Relaxed structures: amorphous Si61Li25B14 oxide

A learned potential made each cell by melting and quenching, and DFT then relaxed it at 0 K.

A cell of the glass, with its volume free (B6Li10O62Si24), relaxed in r2SCAN+rVV10:
102
Lattice="10.8565 0 0 0 10.8565 0 0 0 10.8565" pbc="T T T"
Li 8.869 2.004 0.211
O 5.963 7.381 0.363
B 1.718 5.042 0.973
Si 2.126 2.437 1.068
O 5.389 2.6 1.069
Li 7.292 3.519 1.252
Li 4.288 4.822 1.26
O 7.195 9.831 1.274
O 1.884 8.373 1.402
O 2.588 3.953 1.462
O 0.608 2.285 1.629
O 3.732 6.764 1.56
O 3.115 1.388 1.798
Si 5.225 7.311 1.788
O 1.516 6.027 1.914
O 8.229 1.978 1.98
B 2.413 7.186 2.051
Si 4.608 1.751 2.321
O 5.439 0.444 2.61
O 6.011 6.069 2.578
O 5.28 8.698 2.582
Si 6.379 9.948 2.689
O 7.853 4.261 3.111
Si 0.37 1.956 3.205
O 10.853 0.391 3.312
Si 8.393 2.695 3.346
O 2.611 7.438 3.509
O 4.362 2.763 3.567
Si 7.177 5.66 3.608
O 10.346 8.598 3.73
O 9.993 2.85 3.839
O 8.26 6.843 3.813
Li 1.527 5.862 3.902
O 1.7 2.368 4.021
O 7.156 9.834 4.037
O 1.933 9.646 4.052
Si 0.342 9.907 4.133
B 2.798 8.587 4.16
Si 3.051 3.198 4.483
Si 9.683 7.311 4.495
O 7.6 2.04 4.625
O 2.816 4.738 4.655
O 10.639 6.065 4.683
O 6.47 5.318 5.041
O 3.826 8.7 5.139
Li 10.234 4.359 5.199
Li 6.159 9.091 5.294
O 0.027 10.257 5.711
O 3.341 2.603 6
O 9.328 7.99 5.99
O 2.896 0.016 6.248
Si 7.994 2.198 6.176
O 8.396 3.812 6.271
Li 3.426 5.248 6.341
Si 7.157 4.896 6.434
O 9.242 1.302 6.595
Si 3.374 9.382 6.554
Si 10.629 0.541 6.842
Si 2.576 1.47 6.835
O 0.953 1.656 6.828
Li 0.088 8.729 7.042
O 7.838 6.161 7.082
O 2.138 8.501 7.131
O 6.981 8.655 7.065
Si 8.288 7.687 7.18
O 6.8 1.975 7.266
O 6.021 4.222 7.366
O 4.624 9.438 7.571
O 2.88 5.997 7.913
B 6.152 2.982 7.962
O 0.405 6.996 8.131
O 10.611 10.471 8.173
O 3.169 1.5 8.309
Si 2.029 7.266 8.252
Si 5.879 8.731 8.31
O 8.967 7.89 8.622
O 5.502 7.225 8.7
O 5.676 2.838 9.212
Si 10.125 6.941 9.306
Li 3.001 5.023 9.543
O 9.598 5.43 9.499
O 6.508 9.579 9.506
B 3.212 1.486 9.648
O 2.253 8.004 9.686
Si 10.409 0.052 9.791
O 7.282 5.698 9.806
O 10.331 1.617 9.921
B 8.382 4.928 10.032
Si 5.786 6.274 10.019
Li 10.637 3.62 10.079
O 4.317 0.908 10.245
O 2.247 2.154 10.335
O 4.685 5.194 10.334
O 9.003 10.21 10.263
O 7.015 1.02 10.504
Si 5.632 1.826 10.463
O 0.774 10.1 10.54
O 1.29 4.917 10.588
O 10.681 7.657 10.631
Si 7.446 10.294 10.625
O 8.424 3.772 10.668
Si 1.199 8.545 10.831

A cell of the glass, with its volume free (B5Li9O60Si24), relaxed in r2SCAN+rVV10:
98
Lattice="10.8873 0 0 0 10.8873 0 0 0 10.8873" pbc="T T T"
O 4.045 3.243 0.073
O 1.402 3.704 0.324
Si 10.699 4.062 0.374
O 0.219 0.396 0.557
O 9.898 2.707 0.806
O 0.383 7.408 0.82
O 5.797 1.569 1.131
O 9.337 9.444 1.198
Si 10.511 1.473 1.636
O 10.526 4.969 1.704
Si 10.831 6.561 2.088
O 3.389 1.768 2.294
Li 7.757 7.731 2.349
Si 4.887 1.097 2.372
O 4.68 10.373 2.412
O 9.448 0.71 2.576
O 0.81 1.995 2.66
Si 9.369 9.967 2.729
O 4.121 5.714 2.851
O 6.464 6.521 2.877
O 9.509 7.001 2.862
O 3.17 8.135 2.855
B 5.527 5.609 3.033
O 1.372 6.211 2.95
O 2.128 10.535 3.068
Si 2.15 1.261 3.211
Si 3.475 9.644 3.254
Li 0.372 4.255 3.436
Si 2.885 6.622 3.363
O 7.929 9.544 3.4
O 5.946 4.314 3.452
O 5.547 1.661 3.73
Li 8.185 5.773 3.663
O 10.509 9.475 3.79
Si 5.647 3.115 4.46
O 2.383 1.582 4.769
O 3.988 9.706 4.804
O 10.324 4.685 4.925
O 2.877 6.465 5.02
Si 7.733 9.921 4.996
O 7.918 0.616 5.112
O 4.219 3.383 5.236
B 5.06 8.965 5.239
Si 10.462 8.912 5.336
O 4.916 7.63 5.449
O 6.839 2.973 5.534
O 10.798 7.339 5.514
O 6.272 9.508 5.475
B 3.885 6.833 5.844
O 8.917 9.179 5.832
Si 3.242 2.291 5.929
Si 10.114 5.914 5.881
O 8.488 6.232 6.1
Si 7.703 1.769 6.228
O 0.659 9.717 6.196
O 4.13 1.295 6.881
O 2.145 2.973 6.92
Li 10.292 3.447 6.903
O 8.997 2.208 6.957
O 3.955 6.335 7.129
B 1.439 10.071 7.272
O 6.692 1.091 7.389
Li 2.497 4.927 7.403
O 10.653 5.401 7.39
O 1.384 0.507 7.629
Si 7.819 6.338 7.577
O 6.493 7.265 7.617
Si 5.3 1.741 7.914
O 2.247 9.182 7.906
O 5.256 3.372 7.985
Si 1.434 2.028 8.135
O 7.424 4.828 8.064
Si 5.033 6.931 8.266
O 0.088 2.679 8.556
Li 9.511 1.575 8.659
O 8.924 6.842 8.658
Si 6.149 4.37 8.93
Si 10.295 5.979 8.898
O 4.411 8.215 8.952
Li 7.224 0.108 9.223
O 2.675 4.752 9.188
O 5.304 5.706 9.301
O 2.462 2.081 9.408
O 0.617 6.879 9.374
Si 3.064 9.111 9.37
O 5.376 1.299 9.485
O 8.969 0.065 9.825
Li 2.363 6.334 9.944
O 10.035 4.804 9.994
O 0.065 9.117 10.001
O 3.402 10.462 10.05
Si 2.647 3.528 10.166
O 6.528 3.508 10.259
B 0.788 7.937 10.416
O 2.246 8.123 10.39
Li 2.076 0.566 10.637
Si 5.399 2.405 10.707
Si 10.009 10.169 10.736

A cell of the glass, with its volume free (B6Li10O62Si24), relaxed in r2SCAN+rVV10:
102
Lattice="10.8355 0 0 0 10.8355 0 0 0 10.8355" pbc="T T T"
B 6.285 0.011 0.032
O 6.482 5.278 0.111
O 7.732 10.632 0.142
O 5.45 9.652 0.221
O 3.809 1.24 0.282
O 3.514 4.876 0.279
Si 2.203 1.446 0.617
Si 8.319 9.279 0.786
B 4.893 1.736 0.995
O 1.95 6.758 0.988
O 6.034 1.029 1.083
O 5.43 7.07 1.056
O 2.134 2.937 1.336
Li 0.14 3.54 1.279
Li 8.001 1.373 1.406
Si 5.607 8.636 1.459
O 4.799 2.954 1.607
Si 3.466 3.866 1.569
O 9.69 9.654 1.558
O 1.851 0.32 1.744
O 7.196 8.736 1.839
Li 6.962 5.879 2.064
O 9.697 2.488 2.224
O 0.509 5.066 2.357
Si 1.213 6.498 2.428
O 0.195 7.713 2.577
O 4.57 8.853 2.647
O 3.374 4.493 3.037
Si 10.265 9.044 2.989
O 8.312 6.421 3.212
Li 9.665 5.075 3.342
Si 1.715 0.345 3.407
O 7.879 1.06 3.404
Si 9.085 2.178 3.644
Li 1.213 3.662 3.551
O 2.305 6.697 3.646
O 0.436 10.146 3.602
B 8.109 7.55 3.898
O 8.997 8.659 3.922
O 1.562 1.808 3.979
O 3.05 10.444 4.048
Si 4.421 9.618 4.076
O 8.413 3.567 4.246
Si 3.334 5.599 4.241
O 5.801 10.459 4.179
O 4.827 6.146 4.508
Si 6.973 0.567 4.683
O 6.962 7.749 4.679
O 9.946 1.447 4.857
O 0.079 4.446 4.99
O 6.268 1.869 5.248
O 4.507 8.56 5.303
Si 5.584 7.322 5.376
Li 0.728 2.548 5.555
O 2.679 4.923 5.571
Si 8.057 4.167 5.729
O 10.819 7.151 5.725
O 8.02 0.031 5.84
O 4.06 3.032 5.764
O 6.457 4.287 5.93
Si 9.617 0.327 6.011
Si 10.489 5.569 6.013
O 8.835 5.535 6.093
O 10.432 9.784 6.117
Si 5.572 2.933 6.212
B 2.902 3.64 6.204
O 8.594 3.079 6.791
Si 10.732 8.36 6.808
O 5.845 6.937 6.92
O 1.979 3.074 6.967
O 10.182 1.145 7.354
O 0.32 5.366 7.541
Li 2.462 5.661 7.491
O 1.332 8.402 7.578
O 5.726 2.357 7.714
O 4.148 5.069 7.868
O 9.56 8.046 7.92
Si 9.263 2.317 8.013
Si 5.435 5.921 8.12
Li 1.519 1.96 8.428
O 6.709 4.941 8.598
O 8.117 1.556 8.813
O 10.095 3.351 8.949
Si 6.543 1.879 8.995
Si 10.692 4.861 9.011
Si 1.746 8.301 9.159
O 2.448 6.799 9.292
O 5.333 6.863 9.508
Si 9.687 7.594 9.476
O 5.879 0.538 9.57
O 9.645 5.96 9.593
O 2.51 9.507 9.782
B 6.618 4.422 9.852
Li 4.093 10.392 9.89
O 0.286 8.203 9.973
O 6.577 3.09 10.11
O 1.094 4.772 10.072
O 1.278 1.283 10.196
O 8.546 8.158 10.462
Si 2.278 5.808 10.575
B 5.726 6.432 10.714
Li 0.966 10.177 10.827

A cell of the glass, with its volume free (B5Li11O61Si24), relaxed in r2SCAN+rVV10:
101
Lattice="11.1638 0 0 0 11.1638 0 0 0 11.1638" pbc="T T T"
O 8.312 1.533 0.183
Si 1.57 8.667 0.194
O 5.621 3.547 0.28
O 0.247 7.702 0.309
O 10.011 3.506 0.539
O 8.915 5.96 0.494
Li 2.068 4.085 0.561
O 7.484 8.156 0.574
Si 9.815 1.903 0.677
Si 7.453 6.593 0.87
O 4.953 1.181 1.183
Li 3.324 6.401 1.627
B 11.065 7.122 1.566
O 2.345 8.521 1.631
O 0.191 5.837 1.827
O 10.098 1.415 2.171
O 1.47 3.601 2.299
O 4.161 10.202 2.345
O 7.02 6.212 2.388
O 10.51 7.955 2.479
Si 4.919 0.452 2.627
Si 2.801 9.509 2.844
Si 1.145 5.024 2.943
O 9.315 10.196 3.042
O 2.462 5.915 3.127
O 6.398 0.23 3.203
O 1.58 10.53 3.184
Si 9.632 0.563 3.453
Li 2.383 2.54 3.466
O 8.106 7.948 3.54
Si 9.541 8.676 3.532
O 4.011 1.371 3.589
B 7.405 6.79 3.583
O 8.342 1.269 4.099
O 3.115 8.685 4.228
B 7.084 0.605 4.356
O 0.335 4.962 4.428
Li 2.589 6.945 4.53
O 10.807 0.538 4.576
Si 1.154 0.008 4.652
O 7.03 6.198 4.762
O 2.122 1.258 4.949
B 3.596 1.034 4.975
O 10.194 8.607 5.009
O 3.945 10.859 5.394
O 6.764 0.499 5.61
O 2.276 3.796 5.628
Si 3.076 9.535 5.704
Si 1.157 4.983 5.84
O 1.486 10.03 5.773
O 4.223 2.006 5.86
Li 8.001 1.939 6.007
O 1.924 6.35 6.125
B 7.398 6.522 6.061
O 8.292 7.463 6.378
Si 3.528 3.3 6.488
Si 9.624 8.387 6.531
O 4.592 4.528 6.614
Li 5.785 1.415 6.759
O 6.854 3.074 6.907
O 3.437 8.585 6.905
Li 3.636 6.573 6.974
O 6.783 5.848 7.098
O 9.086 9.857 7.06
O 0.307 4.533 7.211
Si 6.082 4.372 7.316
Li 1.333 7.716 7.277
O 10.65 7.795 7.584
O 3.115 2.859 7.99
Li 4.338 8.579 8.62
Si 9.198 10.274 8.605
Si 0.549 4.82 8.791
O 4.046 6.626 8.781
O 8.252 0.414 8.925
O 5.738 4.443 8.928
O 1.475 6.124 8.973
Li 5.866 6.709 8.996
O 10.748 10.59 8.964
O 1.714 0.945 9.23
Si 2.372 2.418 9.319
Li 10.306 7.494 9.425
O 6.102 8.494 9.391
O 1.229 3.555 9.614
O 10.316 5.151 9.587
O 8.725 9.053 9.609
Si 2.86 6.522 9.824
O 5.991 1.508 9.937
Si 0.556 0.137 10.03
O 7.98 4.047 10.157
O 2.53 8.137 10.18
Si 7.394 0.731 10.285
Si 6.419 4.436 10.368
Si 7.221 9.007 10.364
O 3.443 2.387 10.546
Si 9.345 4.646 10.795
O 10.897 1.211 10.879
O 6.391 5.949 10.972
O 1.196 10.202 11.033
O 6.971 10.499 10.95
Si 4.963 2.116 11.071
O 2.962 5.659 11.151

A cell of the glass, with its volume free (B5Li9O60Si24), relaxed in r2SCAN+rVV10:
98
Lattice="10.5257 0 0 0 10.5257 0 0 0 10.5257" pbc="T T T"
O 8.854 3.405 0
Li 10.407 9.145 0.137
O 10.37 0.523 0.178
Li 5.174 5.762 0.259
O 5.611 2.011 0.392
O 7.254 5.477 0.386
O 4.065 4.299 0.479
O 2.925 2.011 0.578
Si 6.583 0.815 0.882
Li 1.132 1.697 0.865
B 2.925 9.198 0.945
O 7.437 8.344 1.006
O 1.675 8.631 1.08
O 7.964 1.402 1.499
Si 8.735 2.801 1.501
O 9.986 8.087 1.74
Li 3.19 3.459 1.976
Si 7.206 5.295 2.028
O 10.241 2.766 2.138
O 3.626 9.296 2.114
O 6.005 10.416 2.082
Si 8.44 7.983 2.208
O 7.837 3.851 2.371
O 5.675 5.509 2.409
Si 0.919 8.188 2.461
O 1.71 4.414 2.7
O 8.126 6.46 2.675
O 1.316 6.714 2.945
Si 4.673 10.176 2.949
B 2.202 5.685 2.969
O 4.102 1.131 3.252
O 3.493 5.928 3.268
Si 0.488 3.528 3.365
O 4.489 3.717 3.503
B 4.758 5.166 3.475
O 8.491 8.91 3.546
O 1.055 9.248 3.666
O 10.017 4.545 4.102
O 1.206 2.428 4.239
Si 4.486 2.309 4.297
O 4.923 9.273 4.3
O 5.238 5.725 4.769
O 5.968 1.969 4.876
B 1.705 9.437 4.901
Li 3.683 6.798 5.081
Si 8.574 8.323 5.059
O 2.287 0.095 5.186
O 7.637 4.787 5.242
O 9.332 6.894 5.173
Si 9.184 5.272 5.266
O 7.026 8.089 5.392
O 3.405 2.305 5.473
Si 1.798 1.667 5.599
O 1.765 8.333 5.729
Si 5.685 8.924 5.687
O 8.249 1.242 5.789
Si 6.246 5.253 5.934
O 0.31 1.031 6.081
Si 6.679 1.252 6.114
O 9.299 9.353 6.106
Li 3.153 4.139 6.396
O 6.164 10.277 6.409
Si 9.457 0.441 6.504
O 2.68 5.996 6.465
O 5.383 4.064 6.675
O 9.821 4.769 6.661
O 4.857 8.013 6.742
O 1.694 2.874 6.865
Si 1.966 7.306 7.001
O 6.611 6.253 7.146
O 6.372 1.86 7.584
O 0.454 6.932 7.66
O 3.72 0.089 7.943
Si 10.418 5.44 8
Si 5.564 7.166 8.04
Li 9.995 8.601 7.983
O 9.341 0.531 8.118
B 1.16 3.114 8.074
Si 5.751 3.278 8.052
O 2.64 8.093 8.237
Li 5.486 0.125 8.42
O 1.103 4.47 8.518
Si 2.76 9.661 8.712
O 1.132 10.041 8.68
O 4.375 3.021 8.85
O 6.952 4.029 8.808
O 0.696 2.199 8.94
O 6.426 8.244 8.916
O 4.687 6.268 8.988
O 9.193 5.53 9.062
Si 0.086 0.704 9.159
Li 3.312 5.091 9.332
O 9.003 8.681 9.478
Si 8.075 4.616 9.788
Si 7.522 8.882 9.956
O 6.881 10.415 10.092
O 3.367 9.557 10.266
Si 4.181 2.771 10.506

A cell of the glass, with its volume free (B6Li10O62Si24), relaxed in r2SCAN+rVV10:
102
Lattice="11.1384 0 0 0 11.1384 0 0 0 11.1384" pbc="T T T"
B 6.109 0.161 0.236
O 1.08 1.601 0.243
O 6.726 7.854 0.248
O 4.051 8.241 0.272
O 2.217 10.183 0.4
O 10.722 10.731 0.375
O 2.393 5.3 0.537
Si 9.66 9.519 0.525
Si 1.024 0.083 0.844
Si 8.62 4.364 0.947
O 8.572 6 0.851
O 7.01 3.933 1.094
Li 0.484 7.058 1.094
O 10.244 8.247 1.243
Si 3.028 9.046 1.244
O 5.653 0.57 1.443
O 4.725 4.21 1.379
Si 7.407 6.96 1.4
O 8.372 10.147 1.368
B 5.971 4.736 1.496
Li 6.575 2.199 1.747
Si 3.252 4.747 1.789
O 1.997 7.99 1.876
O 6.187 6.008 1.951
O 9.47 3.859 2.179
O 3.414 0.758 2.392
O 2.455 3.479 2.402
O 1.096 0.174 2.468
O 3.942 9.546 2.485
O 7.86 7.886 2.651
Si 4.839 10.934 2.711
Si 7.78 9.548 2.751
Li 11.13 4.498 2.901
O 3.344 5.938 2.859
O 6.222 9.832 2.94
B 2.21 0.767 3.005
O 0.63 6.249 2.966
Li 10.364 7.624 3.089
Si 2.064 6.955 3.202
Li 5.548 8.036 3.431
O 6.703 2.525 3.564
Li 8.443 3.188 3.743
Si 2.668 2.999 3.947
O 8.684 10.007 3.997
O 2.004 1.537 4.141
O 5.076 0.5 4.174
O 4.206 3.056 4.411
Si 5.507 2.037 4.466
O 2.531 7.644 4.548
O 1.731 4.073 4.713
O 10.553 8.296 4.888
O 6.098 7.141 4.95
Si 9.363 9.282 5.292
Li 4.171 7.015 5.358
Li 1.3 8.575 5.549
O 8.834 3.284 5.584
O 8.497 5.934 5.93
Si 7.296 7.092 5.997
O 5.893 1.984 6.076
O 10.865 4.95 6.101
O 8.177 8.482 6.089
Si 1.148 4.167 6.211
Li 10.818 6.928 6.158
O 9.962 10.52 6.178
Li 7.815 2.054 6.405
Si 9.264 4.567 6.387
O 1.038 2.663 6.777
O 0.982 0.052 6.939
O 3.42 1.38 6.993
O 2.18 5.015 7.097
O 1.193 7.531 7.125
B 10.84 10.707 7.204
Si 1.826 1.372 7.376
Si 4.922 1.874 7.383
O 6.613 6.778 7.445
O 3.871 6.932 7.356
Si 2.27 6.551 7.694
O 5.019 3.362 8.019
O 9.282 4.345 8.022
Si 5.248 6.823 8.258
O 5.706 0.84 8.363
O 10.469 10.375 8.478
O 7.889 2.287 8.6
O 8.116 10.848 8.621
B 4.559 4.234 8.948
O 1.79 1.527 8.976
Si 7.154 0.909 9.093
Si 9.153 3.194 9.145
O 5.138 5.461 9.143
B 9.24 10.172 9.069
O 5.316 8.132 9.18
O 10.393 2.144 9.311
O 2.151 6.245 9.311
O 3.475 3.897 9.7
Si 0.752 2.279 9.953
O 0.946 3.899 10.015
Si 2.242 4.859 10.132
O 9.123 9.33 10.126
O 8.962 3.83 10.6
O 6.936 1.044 10.703
Si 5.459 8.585 10.701
O 5.72 10.17 10.742
